Relaxed point defects in BaHf15O31 (P1)

Each is one defect in a periodic cell, named by the atoms that it adds and removes. Nearby atoms may have rearranged, and its site needn't be the most stable one. Unless it was free, the lattice is the bulk crystal's, which may come from another functional.

O in place of one Ba atom (BaHf30O63, charge +2, atomic moments summing to 1.7 μB), loosely relaxed in r2SCAN:
94
Lattice="-6.5665 7.9166 0.0075 -0.135 -0.0204 -10.3227 -7.2799 -7.9152 0.0028" pbc="T T T"
Hf -10.795 -3.304 -10.185
Hf -3.873 -3.309 -10.174
O -13.33 0.466 -10.245
Ba -6.976 0.116 -10.148
Hf -7.489 -3.794 -9.791
Hf -3.489 0.231 -9.802
Hf -7.137 4.02 -9.821
Hf -10.573 0.104 -9.734
O -12.729 -0.342 -9.344
O -9.406 -4.27 -9.071
O -9.066 3.492 -9.084
O -3.166 -1.747 -8.893
O -5.036 -0.737 -8.816
O -5.014 4.231 -8.76
O -5.329 -3.595 -8.671
O -10.662 -1.619 -8.632
O -1.785 0.355 -8.58
O -7.242 -5.374 -8.512
O -8.882 0.299 -8.547
O -11.02 1.571 -8.452
O -6.876 2.34 -8.526
O -7.577 -2.221 -8.376
O -3.887 1.694 -8.447
O -7.168 5.512 -8.345
Hf -9.164 -5.767 -7.65
Hf -8.852 2.135 -7.586
Hf -5.288 5.899 -7.494
Hf -5.726 -1.938 -7.39
Hf -5.237 2.58 -7.262
Hf -5.669 -5.28 -7.222
Hf -1.915 -1.262 -7.222
Hf -8.994 -1.284 -7.122
O -10.224 3.167 -6.493
O -3.288 3.162 -6.469
O -6.536 7.164 -6.501
O -7.022 -0.748 -6.397
O -3.974 -1.566 -6.242
O -10.96 -1.567 -6.115
O -5.521 4.406 -6.12
O -7.703 -5.44 -6.047
O -5.86 -3.505 -6.009
O -9.199 0.486 -5.979
O -2.189 0.496 -6.027
O -7.399 2.465 -6.034
O -12.065 1.205 -5.753
O -5.145 1.165 -5.799
O -8.722 -2.763 -5.729
O -8.338 5.169 -5.712
Hf -10.633 -3.388 -5.053
Hf -3.668 -3.344 -5.104
Hf -7.457 -7.26 -5.013
Hf -7.098 0.696 -4.951
Hf -3.75 0.224 -4.653
Hf -7.423 -3.836 -4.578
Hf -10.771 0.214 -4.597
Hf -7.033 4.064 -4.573
O -9.282 -4.322 -3.814
O -12.66 -0.42 -3.802
O -5.693 -0.35 -3.766
O -8.963 3.58 -3.79
O -5.268 -3.701 -3.565
O -3.514 -1.68 -3.61
O -1.635 0.263 -3.563
O -4.931 4.235 -3.636
O -7.113 -5.655 -3.511
O -10.472 -1.701 -3.547
O -8.572 0.305 -3.467
O -6.733 2.278 -3.499
O -3.796 1.627 -3.254
O -10.847 1.566 -3.12
O -7.081 5.58 -3.055
O -7.427 -2.284 -3.038
Hf -5.374 -1.949 -2.588
Hf -5.094 5.913 -2.556
Hf -1.801 2.092 -2.36
Hf -8.823 2.127 -2.34
Hf -9.065 -1.351 -2.164
Hf -5.659 -5.172 -2.059
Hf -2.084 -1.346 -2.136
Hf -5.16 2.59 -2.007
O -3.171 3.279 -1.34
O -10.276 3.084 -1.192
O -7.556 -5.131 -1.096
O -3.978 -1.502 -1.098
O -2.027 0.381 -1.075
O -10.997 -1.497 -1.026
O -9.187 0.397 -1.013
O -7.244 2.543 -1.04
O -5.432 4.464 -0.954
O -5.766 -3.306 -0.919
O -12.104 1.026 -0.657
O -4.74 1.212 -0.685
O -8.316 5.211 -0.637
O -8.664 -2.449 -0.518

O in place of one Ba atom (BaHf30O63, charge +4), loosely relaxed in r2SCAN:
94
Lattice="-6.5665 7.9166 0.0075 -0.135 -0.0204 -10.3227 -7.2799 -7.9152 0.0028" pbc="T T T"
Hf -3.886 -3.359 -10.206
Hf -10.804 -3.307 -10.174
Ba -6.923 0.127 -10.052
O -13.301 0.614 -10.124
Hf -3.424 0.309 -9.913
Hf -7.496 -3.798 -9.825
Hf -10.556 0.08 -9.773
Hf -7.147 4.031 -9.829
O -12.742 -0.27 -9.3
O -9.408 -4.298 -9.066
O -9.083 3.537 -9.04
O -3.416 -1.646 -8.878
O -4.741 -0.969 -8.812
O -5.355 -3.621 -8.665
O -5.036 4.252 -8.748
O -10.66 -1.619 -8.646
O -1.809 0.34 -8.592
O -7.253 -5.434 -8.539
O -8.901 0.331 -8.549
O -11.069 1.54 -8.496
O -3.934 1.659 -8.465
O -6.886 2.358 -8.52
O -7.563 -2.21 -8.397
O -7.203 5.559 -8.372
Hf -1.908 2.132 -7.634
Hf -8.828 2.153 -7.563
Hf -5.299 5.921 -7.491
Hf -5.775 -2.027 -7.307
Hf -5.665 -5.321 -7.226
Hf -1.926 -1.255 -7.181
Hf -5.254 2.606 -7.24
Hf -9.012 -1.269 -7.135
O -7.009 -0.71 -6.452
O -10.241 3.15 -6.496
O -3.3 3.169 -6.484
O -6.569 7.153 -6.48
O -3.983 -1.593 -6.247
O -7.709 -5.442 -6.081
O -10.963 -1.55 -6.126
O -5.525 4.43 -6.114
O -5.877 -3.535 -5.996
O -9.187 0.49 -5.981
O -2.206 0.497 -6.038
O -7.377 2.475 -6.038
O -12.068 1.191 -5.755
O -5.139 1.176 -5.8
O -8.72 -2.743 -5.741
O -8.338 5.158 -5.715
Hf -10.646 -3.369 -5.068
Hf -3.654 -3.366 -5.087
Hf -7.453 -7.262 -5.006
Hf -7.092 0.695 -4.954
Hf -7.446 -3.825 -4.569
Hf -10.763 0.209 -4.594
Hf -3.759 0.229 -4.643
Hf -7.028 4.068 -4.561
O -9.298 -4.31 -3.825
O -12.664 -0.417 -3.798
O -5.692 -0.361 -3.788
O -8.952 3.569 -3.779
O -5.258 -3.7 -3.564
O -3.512 -1.691 -3.614
O -1.653 0.264 -3.58
O -4.932 4.236 -3.632
O -7.126 -5.651 -3.529
O -10.469 -1.7 -3.548
O -8.568 0.295 -3.478
O -6.73 2.272 -3.495
O -3.8 1.628 -3.242
O -10.838 1.547 -3.105
O -7.419 -2.298 -3.042
O -7.076 5.572 -3.041
Hf -5.366 -1.939 -2.593
Hf -5.083 5.926 -2.556
Hf -1.799 2.106 -2.392
Hf -8.79 2.098 -2.337
Hf -9.042 -1.358 -2.17
Hf -2.076 -1.359 -2.163
Hf -5.649 -5.172 -2.086
Hf -5.174 2.614 -2.021
O -3.165 3.268 -1.327
O -10.266 3.04 -1.179
O -7.544 -5.124 -1.114
O -3.977 -1.466 -1.095
O -1.957 0.386 -1.101
O -10.989 -1.484 -1.016
O -9.096 0.365 -0.998
O -7.227 2.547 -1.026
O -5.424 4.479 -0.951
O -5.741 -3.308 -0.92
O -4.738 1.229 -0.681
O -12.124 1.035 -0.646
O -8.359 5.218 -0.616
O -8.667 -2.477 -0.522

O in place of one Ba atom (BaHf30O63, charge -2), loosely relaxed in r2SCAN:
94
Lattice="-6.5665 7.9166 0.0075 -0.135 -0.0204 -10.3227 -7.2799 -7.9152 0.0028" pbc="T T T"
Ba -7.107 0.079 -10.24
Hf -10.757 -3.282 -10.137
Hf -3.823 -3.302 -10.141
Hf -7.445 -3.822 -9.799
Hf -7.09 4.02 -9.784
Hf -10.92 0.188 -9.736
Hf -3.694 0.142 -9.586
O -9.353 -4.302 -9.088
O -9.04 3.48 -9.096
O -12.586 -0.49 -8.956
O -5.009 4.244 -8.76
O -5.359 -3.602 -8.702
O -10.423 -1.768 -8.661
O -3.408 -1.812 -8.676
O -5.373 -0.284 -8.566
O -1.882 0.28 -8.587
O -7.234 -5.41 -8.505
O -8.902 0.314 -8.547
O -6.87 2.362 -8.516
O -7.499 -2.206 -8.406
O -10.929 1.69 -8.381
O -3.857 1.783 -8.443
O -7.198 5.442 -8.293
Hf -1.879 2.109 -7.675
Hf -8.875 2.108 -7.608
Hf -5.253 6.048 -7.631
Hf -5.583 -1.884 -7.469
Hf -5.682 -5.267 -7.208
Hf -8.951 -1.301 -7.2
Hf -1.94 -1.336 -7.231
Hf -5.261 2.592 -7.222
O -3.246 3.144 -6.462
O -10.214 3.171 -6.45
O -6.581 7.103 -6.416
O -6.965 -0.833 -6.325
O -10.967 -1.554 -6.149
O -3.989 -1.557 -6.102
O -2.211 0.479 -6.057
O -5.483 4.331 -6.064
O -7.716 -5.463 -6.046
O -5.882 -3.512 -6.042
O -9.171 0.465 -5.985
O -7.369 2.417 -6.032
O -12.082 1.171 -5.788
O -5.103 1.162 -5.769
O -8.734 -2.776 -5.745
O -8.34 5.138 -5.698
Hf -10.655 -3.368 -5.094
Hf -7.479 -7.279 -5.022
Hf -3.663 -3.367 -5.05
Hf -7.05 0.642 -4.957
Hf -7.391 -3.811 -4.573
Hf -10.754 0.203 -4.647
Hf -3.706 0.197 -4.601
Hf -6.991 4.042 -4.589
O -9.276 -4.294 -3.813
O -12.661 -0.4 -3.791
O -8.91 3.549 -3.818
O -5.642 -0.363 -3.715
O -5.244 -3.67 -3.604
O -10.476 -1.671 -3.566
O -1.712 0.304 -3.605
O -4.905 4.268 -3.597
O -7.092 -5.647 -3.519
O -3.463 -1.698 -3.518
O -8.498 0.266 -3.478
O -6.685 2.276 -3.489
O -10.766 1.609 -3.253
O -3.803 1.665 -3.25
O -7.081 5.562 -3.062
O -7.397 -2.286 -3.046
Hf -5.345 -1.994 -2.549
Hf -5.099 5.948 -2.529
Hf -9.027 -5.767 -2.384
Hf -8.791 2.106 -2.347
Hf -1.992 -1.364 -2.054
Hf -9.084 -1.33 -2.14
Hf -5.587 -5.314 -1.973
Hf -5.13 2.584 -1.972
O -10.156 3.242 -1.322
O -3.164 3.286 -1.33
O -0.762 0.115 -1.204
O -7.599 -5.041 -1.119
O -10.97 -1.559 -1.054
O -9.256 0.402 -1.072
O -3.984 -1.483 -0.991
O -2.228 0.515 -1.024
O -7.231 2.542 -1.031
O -5.722 -3.339 -0.904
O -5.438 4.462 -0.945
O -11.889 1.204 -0.717
O -4.75 1.165 -0.662
O -8.29 5.235 -0.57
O -8.59 -2.45 -0.548

O in place of one Ba atom (BaHf30O63, charge -4), loosely relaxed in r2SCAN:
94
Lattice="-6.5665 7.9166 0.0075 -0.135 -0.0204 -10.3227 -7.2799 -7.9152 0.0028" pbc="T T T"
Ba -7.087 0.069 -10.258
Hf -3.843 -3.28 -10.16
Hf -10.777 -3.272 -10.133
Hf -7.44 -3.83 -9.803
Hf -7.118 4.043 -9.786
Hf -10.889 0.195 -9.72
Hf -3.668 0.191 -9.709
O -9.347 -4.29 -9.087
O -9.068 3.478 -9.102
O -12.55 -0.484 -8.934
O -5.36 -3.595 -8.707
O -3.431 -1.798 -8.652
O -5.015 4.266 -8.745
O -10.394 -1.782 -8.649
O -5.366 -0.237 -8.567
O -8.889 0.317 -8.564
O -1.897 0.302 -8.568
O -7.235 -5.403 -8.493
O -3.848 1.814 -8.467
O -6.878 2.392 -8.532
O -7.481 -2.205 -8.41
O -10.917 1.675 -8.331
O -7.212 5.468 -8.303
Hf -1.894 2.133 -7.671
Hf -8.883 2.112 -7.612
Hf -5.261 6.054 -7.613
Hf -5.542 -1.845 -7.498
Hf -5.678 -5.238 -7.201
Hf -8.935 -1.315 -7.199
Hf -1.961 -1.309 -7.23
Hf -5.249 2.575 -7.231
O -10.214 3.21 -6.468
O -3.255 3.164 -6.447
O -6.594 7.139 -6.449
O -6.948 -0.824 -6.338
O -10.974 -1.556 -6.147
O -3.989 -1.526 -6.079
O -7.356 2.372 -6.07
O -5.498 4.33 -6.087
O -7.717 -5.431 -6.045
O -5.878 -3.486 -6.037
O -9.173 0.455 -6.009
O -2.207 0.492 -6.011
O -12.066 1.22 -5.784
O -8.735 -2.755 -5.728
O -5.081 1.164 -5.748
O -8.344 5.137 -5.732
Hf -7.459 -7.248 -5.031
Hf -10.688 -3.357 -5.036
Hf -3.656 -3.347 -5.041
Hf -7.042 0.633 -4.965
Hf -10.749 0.185 -4.653
Hf -7.397 -3.798 -4.553
Hf -6.98 4.031 -4.609
Hf -3.688 0.185 -4.549
O -12.64 -0.44 -3.951
O -8.931 3.465 -3.905
O -9.282 -4.285 -3.8
O -5.635 -0.37 -3.706
O -5.224 -3.669 -3.598
O -10.463 -1.651 -3.565
O -1.629 0.333 -3.554
O -4.931 4.253 -3.592
O -7.083 -5.631 -3.511
O -8.509 0.259 -3.504
O -6.705 2.25 -3.493
O -3.424 -1.679 -3.445
O -10.795 1.558 -3.214
O -3.809 1.661 -3.231
O -7.148 5.457 -3.196
O -7.378 -2.282 -3.044
Hf -5.292 -1.978 -2.529
Hf -5.23 6.073 -2.45
Hf -8.806 2.113 -2.372
Hf -1.81 2.131 -2.307
Hf -9.08 -1.34 -2.147
Hf -5.589 -5.299 -1.976
Hf -1.725 -1.214 -1.956
Hf -5.169 2.644 -1.998
O -10.136 3.306 -1.382
O -6.476 7.155 -1.428
O -3.172 3.321 -1.326
O -7.599 -5.117 -1.086
O -9.238 0.402 -1.085
O -7.286 2.596 -1.054
O -10.933 -1.562 -1.026
O -2.283 0.541 -1.025
O -5.732 -3.39 -0.918
O -4.172 -1.417 -0.859
O -5.443 4.443 -0.91
O -8.558 -2.465 -0.559
O -11.808 1.334 -0.614
O -4.851 1.293 -0.625
O -8.362 5.267 -0.533

O in place of one Ba atom (BaHf30O63, charge +3, atomic moments summing to 0.9 μB), loosely relaxed in r2SCAN:
94
Lattice="-6.5665 7.9166 0.0075 -0.135 -0.0204 -10.3227 -7.2799 -7.9152 0.0028" pbc="T T T"
Hf -3.883 -3.352 -10.213
Hf -10.792 -3.301 -10.178
O -13.309 0.494 -10.215
Ba -6.933 0.104 -10.056
Hf -3.428 0.328 -9.891
Hf -7.492 -3.812 -9.799
Hf -10.564 0.101 -9.756
Hf -7.147 4.034 -9.813
O -12.723 -0.341 -9.347
O -9.408 -4.276 -9.06
O -9.08 3.544 -9.047
O -3.415 -1.639 -8.884
O -4.741 -0.959 -8.809
O -5.039 4.263 -8.757
O -5.337 -3.609 -8.669
O -10.651 -1.614 -8.641
O -8.882 0.31 -8.55
O -1.798 0.35 -8.588
O -7.253 -5.389 -8.508
O -11.014 1.571 -8.47
O -3.932 1.681 -8.463
O -6.889 2.354 -8.516
O -7.551 -2.205 -8.396
O -7.214 5.544 -8.354
Hf -9.17 -5.767 -7.635
Hf -8.861 2.143 -7.582
Hf -5.307 5.928 -7.504
Hf -5.771 -2.027 -7.304
Hf -5.244 2.605 -7.252
Hf -5.664 -5.323 -7.241
Hf -1.922 -1.244 -7.191
Hf -9.01 -1.272 -7.138
O -10.239 3.158 -6.48
O -3.298 3.174 -6.479
O -6.569 7.163 -6.485
O -7.006 -0.714 -6.442
O -3.984 -1.59 -6.248
O -10.969 -1.555 -6.129
O -5.529 4.433 -6.121
O -7.722 -5.448 -6.042
O -5.883 -3.536 -6.001
O -9.194 0.48 -5.981
O -2.209 0.499 -6.034
O -7.403 2.477 -6.03
O -12.072 1.19 -5.755
O -5.146 1.184 -5.798
O -8.719 -2.748 -5.741
O -8.337 5.175 -5.7
Hf -10.645 -3.368 -5.068
Hf -3.647 -3.36 -5.084
Hf -7.46 -7.26 -5.003
Hf -7.099 0.702 -4.959
Hf -7.445 -3.838 -4.57
Hf -10.767 0.212 -4.594
Hf -3.765 0.236 -4.643
Hf -7.027 4.068 -4.568
O -9.299 -4.305 -3.818
O -12.661 -0.415 -3.797
O -5.693 -0.359 -3.788
O -8.949 3.58 -3.772
O -5.255 -3.708 -3.567
O -10.465 -1.697 -3.554
O -3.516 -1.682 -3.616
O -1.654 0.269 -3.573
O -4.934 4.239 -3.636
O -7.123 -5.654 -3.513
O -8.564 0.299 -3.474
O -6.73 2.274 -3.492
O -3.804 1.634 -3.244
O -10.831 1.556 -3.118
O -7.42 -2.297 -3.043
O -7.077 5.581 -3.039
Hf -5.374 -1.951 -2.6
Hf -5.079 5.924 -2.557
Hf -1.8 2.112 -2.382
Hf -8.791 2.101 -2.337
Hf -9.045 -1.361 -2.162
Hf -2.084 -1.355 -2.16
Hf -5.651 -5.185 -2.069
Hf -5.176 2.611 -2.008
O -3.169 3.263 -1.32
O -10.261 3.044 -1.18
O -7.55 -5.13 -1.103
O -3.986 -1.482 -1.103
O -1.978 0.391 -1.101
O -10.974 -1.499 -1.032
O -9.105 0.37 -0.997
O -7.232 2.546 -1.021
O -5.432 4.481 -0.954
O -5.742 -3.32 -0.922
O -12.112 1.008 -0.682
O -4.751 1.211 -0.69
O -8.354 5.226 -0.616
O -8.657 -2.474 -0.522

O in place of one Ba atom (BaHf30O63, charge +1, atomic moments summing to 0.9 μB), loosely relaxed in r2SCAN:
94
Lattice="-6.5665 7.9166 0.0075 -0.135 -0.0204 -10.3227 -7.2799 -7.9152 0.0028" pbc="T T T"
Hf -10.786 -3.293 -10.183
Hf -3.874 -3.315 -10.179
Ba -6.998 0.11 -10.158
Hf -7.484 -3.811 -9.792
Hf -3.512 0.245 -9.787
Hf -7.133 4.03 -9.818
Hf -10.636 0.134 -9.731
O -12.607 -0.515 -9.326
O -9.4 -4.281 -9.078
O -9.062 3.507 -9.086
O -3.175 -1.743 -8.893
O -5.053 -0.722 -8.807
O -5.016 4.259 -8.766
O -5.319 -3.592 -8.668
O -10.567 -1.64 -8.649
O -1.811 0.358 -8.564
O -7.24 -5.369 -8.488
O -8.875 0.314 -8.543
O -6.873 2.359 -8.53
O -7.568 -2.226 -8.377
O -10.957 1.615 -8.411
O -3.903 1.716 -8.443
O -7.195 5.507 -8.335
Hf -9.169 -5.761 -7.645
Hf -8.866 2.143 -7.597
Hf -5.293 5.992 -7.591
Hf -5.724 -1.938 -7.386
Hf -5.25 2.623 -7.25
Hf -5.66 -5.275 -7.219
Hf -1.925 -1.261 -7.213
Hf -8.991 -1.275 -7.142
O -10.218 3.177 -6.469
O -3.288 3.176 -6.47
O -6.555 7.173 -6.496
O -7.011 -0.738 -6.401
O -3.979 -1.567 -6.233
O -10.969 -1.537 -6.155
O -5.52 4.446 -6.132
O -7.72 -5.441 -6.03
O -5.869 -3.506 -6.004
O -9.186 0.496 -5.971
O -2.202 0.501 -6.015
O -7.387 2.479 -6.037
O -12.076 1.206 -5.76
O -5.139 1.184 -5.794
O -8.727 -2.751 -5.73
O -8.342 5.183 -5.696
Hf -10.651 -3.352 -5.076
Hf -3.668 -3.346 -5.081
Hf -7.467 -7.259 -5.01
Hf -7.091 0.703 -4.953
Hf -7.433 -3.842 -4.567
Hf -10.768 0.22 -4.614
Hf -3.759 0.226 -4.642
Hf -7.017 4.083 -4.584
O -9.301 -4.313 -3.816
O -12.661 -0.406 -3.803
O -5.693 -0.368 -3.775
O -8.948 3.585 -3.785
O -5.259 -3.719 -3.559
O -10.47 -1.675 -3.576
O -3.514 -1.679 -3.598
O -1.641 0.266 -3.554
O -4.931 4.26 -3.633
O -7.117 -5.658 -3.495
O -8.543 0.303 -3.457
O -6.719 2.289 -3.503
O -10.825 1.572 -3.151
O -3.808 1.63 -3.247
O -7.427 -2.297 -3.042
O -7.085 5.595 -3.048
Hf -5.387 -1.98 -2.587
Hf -5.096 5.938 -2.548
Hf -1.809 2.097 -2.354
Hf -8.821 2.122 -2.345
Hf -9.071 -1.349 -2.158
Hf -2.089 -1.337 -2.126
Hf -5.66 -5.254 -2.006
Hf -5.167 2.6 -2
O -3.178 3.274 -1.332
O -10.266 3.071 -1.19
O -7.575 -5.15 -1.084
O -10.945 -1.552 -1.075
O -3.998 -1.515 -1.094
O -2.071 0.393 -1.073
O -9.207 0.394 -1.015
O -7.25 2.551 -1.041
O -5.438 4.472 -0.955
O -5.762 -3.349 -0.914
O -12.078 0.989 -0.658
O -4.764 1.218 -0.676
O -8.326 5.216 -0.634
O -8.628 -2.464 -0.532
O -13.203 0.248 -0.011

O in place of one Ba atom (BaHf30O63, charge -1, atomic moments summing to 0.9 μB), loosely relaxed in r2SCAN:
94
Lattice="-6.5665 7.9166 0.0075 -0.135 -0.0204 -10.3227 -7.2799 -7.9152 0.0028" pbc="T T T"
Hf -10.787 -3.272 -10.164
Ba -7.072 0.063 -10.243
Hf -3.834 -3.305 -10.135
Hf -7.463 -3.808 -9.795
Hf -10.801 0.258 -9.811
Hf -7.099 4.009 -9.786
Hf -3.691 0.143 -9.596
O -12.46 -0.707 -9.078
O -9.049 3.472 -9.091
O -9.375 -4.234 -9.049
O -5.373 -3.595 -8.696
O -3.419 -1.807 -8.672
O -10.517 -1.668 -8.718
O -5.013 4.226 -8.74
O -8.882 0.327 -8.557
O -1.879 0.28 -8.588
O -7.249 -5.412 -8.513
O -5.365 -0.256 -8.546
O -3.839 1.79 -8.456
O -6.876 2.364 -8.508
O -7.512 -2.182 -8.408
O -10.952 1.664 -8.388
O -7.211 5.447 -8.288
Hf -1.884 2.124 -7.676
Hf -8.871 2.112 -7.595
Hf -5.587 -1.87 -7.472
Hf -5.305 5.933 -7.515
Hf -5.687 -5.258 -7.214
Hf -8.935 -1.281 -7.175
Hf -1.968 -1.325 -7.224
Hf -5.253 2.549 -7.234
O -3.259 3.135 -6.45
O -10.22 3.175 -6.457
O -6.576 7.122 -6.454
O -6.984 -0.827 -6.324
O -10.963 -1.588 -6.17
O -3.99 -1.549 -6.104
O -2.204 0.484 -6.052
O -5.506 4.329 -6.085
O -7.715 -5.446 -6.043
O -5.874 -3.501 -6.041
O -9.182 0.458 -5.982
O -7.377 2.41 -6.022
O -12.086 1.182 -5.79
O -5.105 1.151 -5.761
O -8.723 -2.775 -5.746
O -8.338 5.146 -5.695
Hf -10.624 -3.384 -5.075
Hf -3.674 -3.361 -5.055
Hf -7.483 -7.262 -5.025
Hf -7.043 0.641 -4.943
Hf -7.375 -3.81 -4.569
Hf -10.769 0.215 -4.642
Hf -3.702 0.195 -4.59
Hf -7.007 4.036 -4.581
O -9.261 -4.288 -3.8
O -12.668 -0.413 -3.82
O -8.919 3.55 -3.82
O -5.639 -0.36 -3.701
O -5.245 -3.68 -3.6
O -10.466 -1.665 -3.594
O -1.704 0.304 -3.601
O -4.906 4.266 -3.612
O -7.095 -5.655 -3.513
O -3.461 -1.703 -3.516
O -8.496 0.277 -3.466
O -6.691 2.278 -3.48
O -10.778 1.591 -3.225
O -3.794 1.671 -3.25
O -7.085 5.551 -3.053
O -7.394 -2.285 -3.046
Hf -5.094 5.946 -2.554
Hf -5.339 -1.998 -2.547
Hf -9.024 -5.768 -2.377
Hf -8.787 2.121 -2.356
Hf -9.074 -1.341 -2.167
Hf -1.993 -1.367 -2.051
Hf -5.6 -5.305 -1.962
Hf -5.119 2.586 -1.975
O -10.162 3.225 -1.305
O -3.16 3.293 -1.324
O -0.753 0.106 -1.181
O -7.603 -5.039 -1.107
O -10.955 -1.55 -1.099
O -9.242 0.414 -1.064
O -3.982 -1.484 -0.985
O -2.205 0.506 -1.02
O -7.228 2.547 -1.029
O -5.723 -3.336 -0.899
O -5.428 4.47 -0.936
O -11.918 1.209 -0.677
O -4.742 1.172 -0.666
O -8.297 5.227 -0.565
O -8.606 -2.437 -0.546

O in place of one Ba atom (BaHf30O63, charge -3, atomic moments summing to 0.8 μB), loosely relaxed in r2SCAN:
94
Lattice="-6.5665 7.9166 0.0075 -0.135 -0.0204 -10.3227 -7.2799 -7.9152 0.0028" pbc="T T T"
Ba -7.088 0.069 -10.274
Hf -10.777 -3.291 -10.145
Hf -3.843 -3.279 -10.139
Hf -7.431 -3.825 -9.789
Hf -7.118 4.034 -9.794
Hf -3.67 0.201 -9.709
Hf -10.783 0.119 -9.639
O -9.338 -4.286 -9.09
O -9.065 3.488 -9.081
O -12.523 -0.466 -8.973
O -5.361 -3.593 -8.702
O -10.368 -1.767 -8.658
O -3.426 -1.799 -8.664
O -5.008 4.281 -8.746
O -5.369 -0.243 -8.577
O -1.901 0.305 -8.574
O -7.227 -5.408 -8.5
O -8.867 0.313 -8.54
O -3.85 1.824 -8.475
O -6.875 2.396 -8.528
O -7.48 -2.208 -8.406
O -10.901 1.658 -8.33
O -7.21 5.48 -8.327
Hf -1.893 2.136 -7.675
Hf -8.873 2.126 -7.596
Hf -5.273 6.065 -7.627
Hf -5.545 -1.84 -7.489
Hf -5.674 -5.239 -7.203
Hf -8.918 -1.315 -7.171
Hf -1.962 -1.308 -7.24
Hf -5.244 2.589 -7.234
O -10.214 3.203 -6.455
O -6.598 7.145 -6.468
O -3.259 3.167 -6.449
O -6.946 -0.826 -6.328
O -10.973 -1.548 -6.162
O -7.719 -5.427 -6.054
O -3.987 -1.523 -6.084
O -7.362 2.384 -6.059
O -5.508 4.355 -6.097
O -5.869 -3.487 -6.024
O -9.166 0.452 -5.981
O -2.204 0.494 -6.018
O -12.076 1.217 -5.791
O -5.089 1.17 -5.753
O -8.744 -2.757 -5.731
O -8.349 5.133 -5.734
Hf -7.466 -7.253 -5.043
Hf -10.703 -3.352 -5.042
Hf -3.653 -3.34 -5.04
Hf -7.04 0.645 -4.959
Hf -10.771 0.185 -4.656
Hf -7.416 -3.782 -4.573
Hf -3.688 0.193 -4.561
Hf -6.983 4.041 -4.604
O -12.651 -0.45 -3.959
O -8.948 3.487 -3.855
O -9.29 -4.277 -3.805
O -5.635 -0.351 -3.707
O -5.217 -3.674 -3.566
O -10.467 -1.648 -3.571
O -1.631 0.339 -3.556
O -4.938 4.258 -3.598
O -7.087 -5.615 -3.533
O -3.43 -1.67 -3.455
O -8.497 0.268 -3.461
O -6.711 2.257 -3.493
O -10.824 1.549 -3.202
O -3.803 1.667 -3.235
O -7.145 5.472 -3.192
O -7.379 -2.278 -3.054
Hf -5.288 -1.945 -2.53
Hf -5.235 6.072 -2.453
Hf -8.806 2.094 -2.367
Hf -1.817 2.127 -2.324
Hf -5.634 -5.223 -2.055
Hf -9.088 -1.35 -2.148
Hf -1.73 -1.212 -1.956
Hf -5.175 2.641 -2.004
O -6.47 7.158 -1.432
O -10.209 3.166 -1.284
O -3.166 3.306 -1.326
O -7.54 -5.164 -1.093
O -7.298 2.578 -1.052
O -10.934 -1.578 -1.028
O -9.277 0.391 -1.048
O -2.283 0.548 -1.033
O -5.735 -3.368 -0.93
O -4.14 -1.422 -0.873
O -5.445 4.435 -0.918
O -8.557 -2.491 -0.57
O -4.852 1.285 -0.636
O -11.786 1.35 -0.591
O -8.378 5.22 -0.572

O in place of one Hf atom (Ba2Hf29O63, charge +2, atomic moments summing to 1.7 μB), loosely relaxed in r2SCAN:
94
Lattice="-6.5665 7.9166 0.0075 -0.135 -0.0204 -10.3227 -7.2799 -7.9152 0.0028" pbc="T T T"
Hf -10.803 -3.293 -10.253
Ba -7.011 0 -10.276
Ba -13.942 0.011 -10.182
Hf -4.018 -3.293 -10.117
Hf -10.512 0.406 -9.882
Hf -7.509 -3.864 -9.816
Hf -6.995 3.949 -9.736
Hf -3.812 0.066 -9.55
O -8.971 3.66 -9.159
O -9.395 -4.211 -9.018
O -10.388 -1.571 -8.921
O -11.743 -0.944 -8.836
O -5.474 -3.61 -8.723
O -4.996 4.268 -8.734
O -7.262 -5.56 -8.569
O -3.544 -1.828 -8.613
O -1.971 0.283 -8.603
O -8.806 0.407 -8.583
O -7.524 -2.169 -8.459
O -10.895 1.785 -8.494
O -3.87 1.815 -8.521
O -6.841 2.405 -8.526
O -7.17 5.671 -8.508
O -5.436 -0.125 -8.379
Hf -1.933 2.145 -7.65
Hf -8.85 2.19 -7.6
Hf -5.599 -1.865 -7.462
Hf -5.409 5.803 -7.345
Hf -5.668 -5.263 -7.222
Hf -2.06 -1.341 -7.173
Hf -5.249 2.427 -7.169
Hf -8.854 -1.263 -7.127
O -10.249 3.183 -6.488
O -6.623 7.118 -6.475
O -3.3 3.063 -6.438
O -10.919 -1.664 -6.32
O -6.986 -0.88 -6.261
O -7.718 -5.447 -6.074
O -5.864 -3.501 -6.064
O -4.007 -1.539 -6.098
O -2.234 0.429 -6.079
O -9.208 0.484 -6.053
O -7.325 2.32 -6.092
O -5.525 4.27 -6.056
O -8.697 -2.815 -5.8
O -12.073 1.174 -5.843
O -8.369 5.072 -5.832
O -5.068 1.099 -5.672
Hf -10.574 -3.39 -5.122
Hf -7.48 -7.241 -5.025
Hf -3.743 -3.344 -5.027
Hf -7.022 0.627 -4.914
Hf -7.331 -3.802 -4.58
Hf -10.727 0.274 -4.649
Hf -7.091 4.056 -4.594
Hf -3.652 0.1 -4.495
O -8.962 3.525 -3.896
O -9.25 -4.251 -3.804
O -12.627 -0.342 -3.824
O -10.443 -1.649 -3.712
O -1.696 0.509 -3.664
O -5.297 -3.723 -3.599
O -3.609 -1.746 -3.558
O -5.699 -0.285 -3.558
O -4.719 4.145 -3.602
O -7.087 -5.609 -3.52
O -8.563 0.292 -3.539
O -6.747 2.298 -3.477
O -10.743 1.636 -3.225
O -6.907 5.435 -3.229
O -7.407 -2.282 -3.093
O -3.855 1.601 -3.12
Hf -5.069 5.904 -2.701
Hf -9.12 -5.739 -2.481
Hf -5.329 -1.964 -2.538
Hf -8.769 2.177 -2.4
Hf -9.069 -1.362 -2.251
Hf -5.209 2.703 -2.065
Hf -5.59 -5.298 -2.049
O -1.914 -1.15 -1.598
O -10.1 3.298 -1.298
O -3.2 3.257 -1.322
O -10.951 -1.528 -1.167
O -2.326 0.1 -1.085
O -9.099 0.423 -1.131
O -7.676 -5.391 -1.03
O -7.187 2.631 -1.023
O -5.82 -3.534 -0.946
O -5.429 4.552 -0.941
O -4.534 -1.425 -0.676
O -11.793 1.212 -0.696
O -8.633 -2.545 -0.625
O -4.699 1.284 -0.623
O -8.473 5.84 -0.619
